Relaxed structures from a DFT study of Co on Si's site at the Frank partial of interstitial type in Si (Fd-3m)

They can include metastable forms and reference structures, such as a clean host or a free molecule. Learned potentials proposed many of the starting structures, and made any amorphous part.

The defect in the dipole's cell (CoSi623, charge -1), relaxed in r2SCAN:
624
Lattice="20.0514 -20.3168 -0.0005 20.2121 20.3168 -0.0013 0 0 15.3992" pbc="T T T"
Si 25.349 -12.405 0.015
Si 25.371 -10.063 0.044
Si 18.656 -9.756 0.021
Si 14.124 -9.153 0.013
Si 20.907 -9.006 0.033
Si 14.147 -6.762 0.046
Si 23.346 5.917 0.049
Si 25.575 6.807 0.028
Si 18.801 9.019 0.031
Si 25.584 9.198 -0.002
Si 21.048 9.773 0.012
Si 14.321 10.051 0.05
Si 14.326 12.396 0.02
Si 27.656 -9.542 0.08
Si 27.66 -7.164 0.082
Si 20.949 -6.651 0.063
Si 29.921 -6.596 0.075
Si 23.234 -5.961 0.072
Si 16.385 -5.893 0.063
Si 29.957 -4.221 0.079
Si 23.312 -3.578 0.096
Si 16.406 -3.513 0.108
Si 25.62 -2.878 0.099
Si 11.807 -2.809 0.12
Si 18.69 -2.735 0.108
Si 25.774 -0.444 0.13
Si 21.069 2.751 0.102
Si 27.889 2.973 0.087
Si 23.348 3.534 0.087
Si 16.465 3.599 0.123
Si 16.503 5.975 0.086
Si 9.776 6.549 0.12
Si 18.783 6.667 0.064
Si 12.043 7.127 0.103
Si 12.039 9.507 0.082
Si 18.755 -0.363 0.171
Si 21.043 0.378 0.158
Si 28.044 0.54 0.216
Si 14.175 2.888 0.155
Si 9.754 4.154 0.17
Si 14.188 0.469 0.269
Si 11.92 -0.296 0.427
Si 8.277 -1.333 1.479
Si 31.29 1.372 1.471
Si 5.987 -1.133 1.609
Si 33.572 -1.122 1.666
Si 5.927 1.127 1.665
Si 33.577 1.145 1.71
Si 19.691 -19.148 1.778
Si 6.378 -4.755 1.848
Si 8.5 -3.626 1.846
Si 35.711 -1.934 1.776
Si 3.812 1.952 1.757
Si 37.75 1.975 1.769
Si 22.113 16.012 1.845
Si 22.045 18.353 1.751
Si 19.892 19.157 1.777
Si 24.103 -16.067 1.88
Si 17.537 -15.998 1.862
Si 19.735 -15.207 1.873
Si 26.436 -13.26 1.939
Si 13.087 -13.187 1.887
Si 19.746 -12.875 1.908
Si 15.267 -12.217 1.904
Si 21.983 -12.148 1.922
Si 15.284 -9.861 1.934
Si 10.816 -9.552 1.904
Si 17.514 -9.008 1.949
Si 10.862 -7.176 1.896
Si 33.308 -4.727 1.895
Si 35.6 -4.244 1.881
Si 31.2 3.674 1.865
Si 6.351 4.732 1.901
Si 33.3 4.808 1.862
Si 28.848 7.256 1.908
Si 22.2 9.035 1.939
Si 28.891 9.627 1.905
Si 24.426 9.901 1.922
Si 17.698 12.152 1.919
Si 24.428 12.258 1.89
Si 19.931 12.885 1.9
Si 26.612 13.237 1.873
Si 13.243 13.261 1.943
Si 19.92 15.217 1.865
Si 28.741 -10.455 2.011
Si 22.017 -9.811 1.955
Si 24.293 -9.185 1.97
Si 30.999 -7.513 2
Si 24.331 -6.82 1.994
Si 17.542 -6.646 1.982
Si 26.614 -6.208 2.006
Si 12.989 -6.022 1.974
Si 19.809 -5.872 1.991
Si 26.689 -3.801 2.02
Si 12.98 -3.588 2.034
Si 19.859 -3.506 2.023
Si 28.977 -3.194 2.036
Si 22.16 -2.778 2.022
Si 15.247 -2.734 2.04
Si 29.256 -0.76 1.968
Si 17.617 2.796 2.048
Si 24.523 2.759 2.012
Si 19.908 3.528 2.023
Si 26.749 3.681 2.018
Si 19.929 5.892 1.99
Si 26.729 6.101 1.971
Si 13.111 6.195 2.033
Si 22.191 6.672 1.971
Si 15.392 6.819 2.008
Si 8.691 7.483 2.03
Si 15.41 9.184 1.975
Si 17.685 9.816 1.954
Si 10.956 10.428 2.007
Si 22.257 -0.402 2.055
Si 17.603 0.42 2.101
Si 24.577 0.353 2.052
Si 10.791 3.148 2.131
Si 13.074 3.789 2.071
Si 15.328 -0.34 2.164
Si 10.87 0.712 2.431
Si 8.807 -0.065 3.343
Si 30.941 0.261 3.485
Si 5.003 -1.92 3.557
Si 7.125 1.595 3.588
Si 34.605 1.945 3.617
Si 20.712 -18.346 3.708
Si 32.493 -1.554 3.667
Si 2.843 -1.157 3.666
Si 36.765 -1.144 3.686
Si 2.803 1.155 3.682
Si 36.758 1.171 3.696
Si 18.862 18.358 3.7
Si 20.811 -16.004 3.793
Si 23.031 -15.269 3.808
Si 16.451 -15.225 3.794
Si 23.071 -12.955 3.844
Si 16.428 -12.901 3.826
Si 18.642 -12.096 3.837
Si 11.964 -10.213 3.83
Si 9.711 -6.526 3.812
Si 5.171 -4.208 3.765
Si 9.726 -4.137 3.795
Si 32.253 -3.862 3.83
Si 7.435 3.877 3.824
Si 30.003 4.218 3.802
Si 34.493 4.241 3.783
Si 29.999 6.595 3.822
Si 32.134 7.743 3.815
Si 27.742 10.274 3.829
Si 21.046 12.115 3.828
Si 27.783 12.636 3.806
Si 23.257 12.929 3.812
Si 16.606 12.958 3.841
Si 23.214 15.25 3.775
Si 16.627 15.273 3.804
Si 18.84 16.014 3.785
Si 25.352 -12.4 3.865
Si 25.375 -10.056 3.894
Si 18.658 -9.753 3.87
Si 27.66 -9.531 3.931
Si 14.127 -9.153 3.862
Si 20.908 -9.005 3.882
Si 27.665 -7.149 3.935
Si 14.149 -6.762 3.895
Si 20.948 -6.652 3.913
Si 29.93 -6.579 3.943
Si 23.231 -5.964 3.921
Si 16.388 -5.891 3.911
Si 23.301 -3.584 3.944
Si 25.602 -2.887 3.946
Si 21.073 2.75 3.946
Si 27.972 2.869 3.908
Si 23.35 3.53 3.929
Si 23.346 5.916 3.897
Si 16.503 5.974 3.934
Si 18.783 6.666 3.913
Si 25.569 6.818 3.89
Si 18.801 9.018 3.88
Si 25.581 9.205 3.857
Si 12.039 9.51 3.93
Si 21.049 9.773 3.862
Si 14.321 10.049 3.899
Si 14.329 12.393 3.864
Si 29.951 -4.186 3.966
Si 16.41 -3.512 3.954
Si 11.807 -2.81 3.97
Si 18.697 -2.734 3.951
Si 25.744 -0.465 3.984
Si 18.774 -0.363 4.003
Si 28.107 0.33 4.009
Si 21.073 0.377 3.975
Si 14.176 2.887 4.003
Si 16.466 3.598 3.97
Si 9.752 4.153 4.021
Si 9.775 6.549 3.97
Si 12.041 7.129 3.953
Si 14.188 0.468 4.117
Si 11.92 -0.297 4.276
Si 8.269 -1.333 5.332
Si 5.978 -1.133 5.463
Si 5.916 1.128 5.519
Si 31.402 1.413 5.506
Si 19.7 -19.147 5.637
Si 35.809 -1.945 5.634
Si 33.702 -1.102 5.596
Si 33.681 1.162 5.553
Si 3.799 1.951 5.614
Si 37.764 1.977 5.634
Si 22.039 18.355 5.599
Si 19.884 19.158 5.624
Si 24.1 -16.068 5.731
Si 17.54 -15.996 5.715
Si 19.738 -15.207 5.725
Si 13.087 -13.185 5.742
Si 10.862 -7.182 5.746
Si 6.376 -4.753 5.702
Si 35.617 -4.249 5.732
Si 8.498 -3.625 5.697
Si 31.195 3.714 5.734
Si 33.318 4.81 5.726
Si 24.425 12.262 5.744
Si 19.931 12.887 5.749
Si 26.61 13.239 5.727
Si 19.921 15.219 5.714
Si 22.113 16.014 5.694
Si 26.435 -13.26 5.789
Si 19.748 -12.874 5.759
Si 15.27 -12.219 5.757
Si 21.983 -12.148 5.772
Si 15.283 -9.863 5.785
Si 22.015 -9.811 5.805
Si 10.816 -9.56 5.754
Si 24.291 -9.186 5.82
Si 17.512 -9.011 5.799
Si 24.323 -6.821 5.846
Si 17.538 -6.648 5.832
Si 12.989 -6.025 5.824
Si 19.804 -5.875 5.84
Si 33.325 -4.735 5.753
Si 26.774 3.607 5.838
Si 6.348 4.732 5.751
Si 19.929 5.891 5.839
Si 26.738 6.054 5.802
Si 22.191 6.67 5.82
Si 28.849 7.235 5.754
Si 22.199 9.035 5.789
Si 15.411 9.182 5.824
Si 28.891 9.612 5.752
Si 17.685 9.816 5.803
Si 24.422 9.906 5.777
Si 17.698 12.153 5.768
Si 13.251 13.253 5.79
Si 28.741 -10.453 5.861
Si 31.004 -7.513 5.857
Si 26.604 -6.208 5.862
Si 26.657 -3.798 5.88
Si 12.981 -3.59 5.883
Si 19.851 -3.511 5.871
Si 28.934 -3.161 5.919
Si 22.147 -2.784 5.871
Si 15.248 -2.735 5.887
Si 22.229 -0.407 5.897
Si 24.533 0.347 5.9
Si 17.611 0.419 5.938
Si 24.519 2.748 5.852
Si 17.617 2.795 5.894
Si 19.908 3.525 5.869
Si 13.075 3.788 5.918
Si 13.112 6.193 5.88
Si 15.393 6.818 5.857
Si 8.69 7.484 5.879
Si 10.958 10.426 5.858
Si 15.334 -0.341 6.007
Si 10.792 3.147 5.979
Si 28.892 -0.711 6.159
Si 10.873 0.711 6.279
Si 8.81 -0.064 7.19
Si 30.845 0.062 7.307
Si 4.988 -1.916 7.411
Si 7.128 1.595 7.434
Si 32.526 -1.587 7.525
Si 2.823 -1.157 7.524
Si 2.789 1.155 7.544
Si 34.613 1.945 7.512
Si 20.695 -18.35 7.58
Si 20.806 -16.007 7.649
Si 5.166 -4.203 7.615
Si 9.728 -4.14 7.644
Si 36.794 -1.143 7.569
Si 36.766 1.171 7.563
Si 23.209 15.255 7.627
Si 18.845 16.013 7.638
Si 18.884 18.358 7.567
Si 23.028 -15.271 7.659
Si 16.456 -15.228 7.651
Si 23.068 -12.957 7.695
Si 16.427 -12.905 7.68
Si 25.35 -12.402 7.715
Si 18.64 -12.1 7.689
Si 11.961 -10.221 7.682
Si 25.373 -10.059 7.744
Si 18.654 -9.758 7.721
Si 14.124 -9.158 7.714
Si 20.903 -9.011 7.733
Si 14.146 -6.766 7.745
Si 9.712 -6.529 7.661
Si 32.252 -3.882 7.679
Si 7.436 3.877 7.672
Si 29.966 4.192 7.673
Si 34.498 4.241 7.651
Si 23.347 5.91 7.744
Si 29.989 6.579 7.677
Si 25.579 6.791 7.726
Si 32.126 7.732 7.671
Si 18.8 9.018 7.73
Si 25.586 9.188 7.698
Si 21.046 9.774 7.711
Si 14.324 10.047 7.747
Si 27.746 10.262 7.679
Si 21.042 12.117 7.679
Si 14.334 12.391 7.716
Si 27.785 12.627 7.655
Si 23.252 12.934 7.663
Si 16.61 12.956 7.693
Si 16.633 15.271 7.66
Si 27.659 -9.534 7.781
Si 27.66 -7.152 7.786
Si 20.936 -6.659 7.763
Si 29.924 -6.576 7.791
Si 23.216 -5.974 7.773
Si 16.384 -5.895 7.761
Si 29.942 -4.179 7.821
Si 23.271 -3.596 7.8
Si 16.405 -3.515 7.804
Si 25.557 -2.891 7.811
Si 11.809 -2.811 7.819
Si 18.689 -2.737 7.801
Si 21.049 0.375 7.824
Si 21.067 2.748 7.793
Si 27.913 2.829 7.789
Si 23.347 3.525 7.775
Si 16.466 3.596 7.819
Si 16.503 5.973 7.784
Si 9.776 6.548 7.819
Si 18.783 6.665 7.761
Si 12.044 7.123 7.801
Si 12.043 9.501 7.777
Si 25.566 -0.466 7.899
Si 18.76 -0.365 7.85
Si 14.177 2.886 7.852
Si 9.753 4.153 7.869
Si 27.823 0.296 8.021
Si 14.194 0.467 7.963
Si 11.925 -0.298 8.123
Si 8.272 -1.333 9.176
Si 5.982 -1.132 9.308
Si 31.312 1.331 9.325
Si 5.926 1.128 9.367
Si 33.604 1.148 9.409
Si 19.667 -19.147 9.51
Si 6.377 -4.753 9.547
Si 8.499 -3.625 9.544
Si 35.796 -1.942 9.502
Si 33.684 -1.113 9.477
Si 3.811 1.951 9.46
Si 37.717 1.968 9.527
Si 22.11 16.016 9.549
Si 22.026 18.357 9.466
Si 19.866 19.158 9.507
Si 24.102 -16.067 9.58
Si 17.531 -16.003 9.577
Si 19.73 -15.213 9.579
Si 26.436 -13.261 9.639
Si 13.076 -13.206 9.596
Si 19.741 -12.88 9.612
Si 15.259 -12.231 9.608
Si 21.978 -12.153 9.624
Si 15.277 -9.872 9.636
Si 10.814 -9.564 9.605
Si 17.506 -9.018 9.649
Si 10.861 -7.185 9.595
Si 33.327 -4.743 9.606
Si 35.615 -4.249 9.583
Si 31.176 3.649 9.576
Si 6.35 4.732 9.6
Si 33.294 4.783 9.583
Si 28.849 7.219 9.615
Si 22.199 9.033 9.636
Si 28.892 9.601 9.605
Si 24.423 9.901 9.616
Si 17.697 12.153 9.623
Si 24.426 12.259 9.586
Si 19.929 12.887 9.603
Si 13.252 13.247 9.641
Si 26.609 13.239 9.571
Si 19.918 15.22 9.57
Si 28.741 -10.458 9.709
Si 22.009 -9.817 9.656
Si 24.285 -9.193 9.671
Si 31.007 -7.53 9.694
Si 24.314 -6.83 9.696
Si 17.531 -6.655 9.683
Si 26.594 -6.217 9.712
Si 12.988 -6.027 9.674
Si 19.794 -5.883 9.692
Si 26.637 -3.809 9.729
Si 12.981 -3.591 9.733
Si 19.836 -3.518 9.725
Si 22.125 -2.791 9.729
Si 15.248 -2.736 9.739
Si 24.487 2.748 9.713
Si 17.616 2.794 9.745
Si 19.906 3.524 9.718
Si 26.743 3.61 9.707
Si 19.929 5.89 9.687
Si 26.729 6.052 9.659
Si 13.113 6.192 9.73
Si 22.19 6.668 9.666
Si 15.393 6.818 9.707
Si 8.691 7.481 9.728
Si 15.411 9.183 9.676
Si 17.685 9.816 9.654
Si 10.96 10.415 9.7
Si 28.913 -3.175 9.77
Si 22.155 -0.412 9.772
Si 24.416 0.348 9.795
Si 17.61 0.418 9.793
Si 10.793 3.146 9.829
Si 13.077 3.787 9.768
Si 15.333 -0.342 9.859
Si 28.84 -0.732 10.031
Si 10.875 0.71 10.127
Si 8.813 -0.066 11.037
Si 30.772 0.067 11.24
Si 5.002 -1.92 11.257
Si 7.133 1.594 11.283
Si 20.715 -18.349 11.42
Si 32.476 -1.582 11.401
Si 2.842 -1.157 11.372
Si 2.806 1.154 11.387
Si 36.658 1.165 11.442
Si 34.466 1.904 11.422
Si 18.833 18.362 11.441
Si 20.811 -16.007 11.497
Si 23.031 -15.271 11.509
Si 16.428 -15.244 11.504
Si 23.069 -12.958 11.545
Si 16.412 -12.918 11.532
Si 18.628 -12.109 11.54
Si 11.96 -10.226 11.531
Si 9.711 -6.526 11.508
Si 5.17 -4.207 11.464
Si 9.728 -4.137 11.492
Si 32.249 -3.887 11.524
Si 36.725 -1.149 11.465
Si 7.437 3.877 11.521
Si 29.975 4.143 11.534
Si 34.465 4.211 11.514
Si 29.999 6.545 11.53
Si 32.122 7.725 11.522
Si 25.58 9.2 11.543
Si 27.741 10.272 11.521
Si 21.045 12.113 11.528
Si 27.783 12.634 11.499
Si 23.256 12.928 11.51
Si 16.604 12.958 11.546
Si 23.213 15.25 11.475
Si 16.625 15.274 11.516
Si 18.835 16.016 11.492
Si 25.349 -12.405 11.565
Si 25.37 -10.064 11.593
Si 18.647 -9.766 11.572
Si 27.655 -9.542 11.629
Si 14.122 -9.16 11.564
Si 20.897 -9.017 11.584
Si 27.659 -7.164 11.632
Si 14.145 -6.768 11.596
Si 20.931 -6.666 11.614
Si 29.928 -6.616 11.623
Si 23.21 -5.981 11.624
Si 16.383 -5.896 11.613
Si 29.948 -4.239 11.633
Si 21.058 2.75 11.65
Si 27.901 2.817 11.639
Si 23.333 3.533 11.634
Si 23.34 5.917 11.597
Si 16.504 5.974 11.634
Si 18.784 6.665 11.612
Si 25.566 6.81 11.571
Si 18.801 9.017 11.58
Si 12.041 9.503 11.628
Si 21.049 9.771 11.56
Si 14.322 10.049 11.599
Si 14.328 12.395 11.574
Si 23.262 -3.605 11.651
Si 16.404 -3.516 11.658
Si 25.545 -2.903 11.662
Si 11.809 -2.809 11.669
Si 18.687 -2.737 11.658
Si 25.522 -0.481 11.742
Si 18.747 -0.365 11.718
Si 21.03 0.377 11.705
Si 14.178 2.887 11.703
Si 16.467 3.597 11.67
Si 9.754 4.152 11.719
Si 9.777 6.548 11.669
Si 12.044 7.124 11.651
Si 14.194 0.468 11.815
Si 27.768 0.273 11.865
Si 11.924 -0.297 11.973
Si 8.278 -1.333 13.027
Si 5.988 -1.133 13.158
Si 5.93 1.127 13.215
Si 19.685 -19.15 13.336
Si 33.407 1.099 13.321
Si 3.816 1.952 13.308
Si 37.74 1.968 13.339
Si 22.042 18.352 13.305
Si 19.888 19.156 13.34
Si 24.104 -16.067 13.43
Si 17.536 -16.004 13.418
Si 19.733 -15.21 13.424
Si 13.063 -13.223 13.447
Si 10.861 -7.179 13.443
Si 6.378 -4.755 13.397
Si 35.597 -4.246 13.436
Si 8.501 -3.626 13.395
Si 35.668 -1.931 13.389
Si 33.507 -1.156 13.441
Si 33.25 4.759 13.435
Si 28.848 7.241 13.445
Si 28.891 9.616 13.443
Si 24.427 12.258 13.438
Si 26.611 13.238 13.421
Si 19.919 15.217 13.417
Si 22.112 16.011 13.396
Si 26.436 -13.262 13.489
Si 19.743 -12.878 13.459
Si 15.247 -12.238 13.458
Si 21.98 -12.152 13.472
Si 15.274 -9.876 13.486
Si 22.012 -9.816 13.505
Si 10.814 -9.556 13.45
Si 24.288 -9.192 13.52
Si 17.504 -9.019 13.5
Si 31.002 -7.531 13.549
Si 24.322 -6.828 13.543
Si 17.533 -6.655 13.534
Si 12.988 -6.024 13.523
Si 19.798 -5.88 13.544
Si 33.307 -4.727 13.472
Si 28.955 -3.212 13.544
Si 31.063 1.168 13.538
Si 31.14 3.556 13.458
Si 26.733 3.656 13.533
Si 6.351 4.731 13.45
Si 19.928 5.892 13.541
Si 26.726 6.083 13.494
Si 22.19 6.671 13.521
Si 22.199 9.035 13.489
Si 15.41 9.183 13.526
Si 17.685 9.816 13.503
Si 24.424 9.901 13.469
Si 17.697 12.152 13.472
Si 19.931 12.885 13.45
Si 13.241 13.261 13.496
Si 28.74 -10.46 13.559
Si 26.603 -6.22 13.558
Si 26.664 -3.814 13.562
Si 12.98 -3.589 13.584
Si 19.844 -3.515 13.578
Si 22.138 -2.785 13.585
Si 15.246 -2.734 13.591
Si 22.186 -0.406 13.639
Si 17.615 2.796 13.599
Si 24.495 2.755 13.56
Si 19.905 3.527 13.576
Si 13.076 3.789 13.619
Si 13.113 6.195 13.581
Si 15.393 6.819 13.557
Si 8.691 7.48 13.578
Si 10.958 10.415 13.553
Si 29.066 -0.76 13.667
Si 15.328 -0.34 13.715
Si 17.602 0.42 13.654
Si 24.465 0.353 13.666
Si 10.793 3.148 13.679
Si 10.875 0.712 13.977
Si 8.814 -0.066 14.889
Si 5.005 -1.92 15.106
Si 7.134 1.594 15.134
Si 2.845 -1.158 15.217
Si 2.805 1.154 15.232
Si 36.712 1.162 15.246
Si 34.54 1.915 15.185
Si 20.715 -18.347 15.258
Si 20.811 -16.006 15.344
Si 16.44 -15.235 15.342
Si 5.171 -4.208 15.314
Si 9.727 -4.138 15.343
Si 32.07 -1.459 15.289
Si 36.763 -1.153 15.268
Si 34.484 4.217 15.334
Si 23.214 15.249 15.325
Si 18.837 16.01 15.338
Si 18.861 18.354 15.265
Si 23.03 -15.271 15.357
Si 23.069 -12.958 15.394
Si 16.422 -12.91 15.375
Si 18.636 -12.1 15.386
Si 11.961 -10.21 15.379
Si 9.711 -6.527 15.359
Si 32.25 -3.807 15.384
Co 30.237 -0.002 15.355
Si 7.437 3.877 15.372
Si 29.972 4.248 15.371
Si 29.988 6.612 15.373
Si 32.124 7.749 15.368
Si 27.745 10.268 15.372
Si 21.046 12.115 15.378
Si 27.785 12.631 15.351
Si 23.257 12.928 15.361
Si 16.604 12.958 15.394
Si 16.622 15.273 15.359
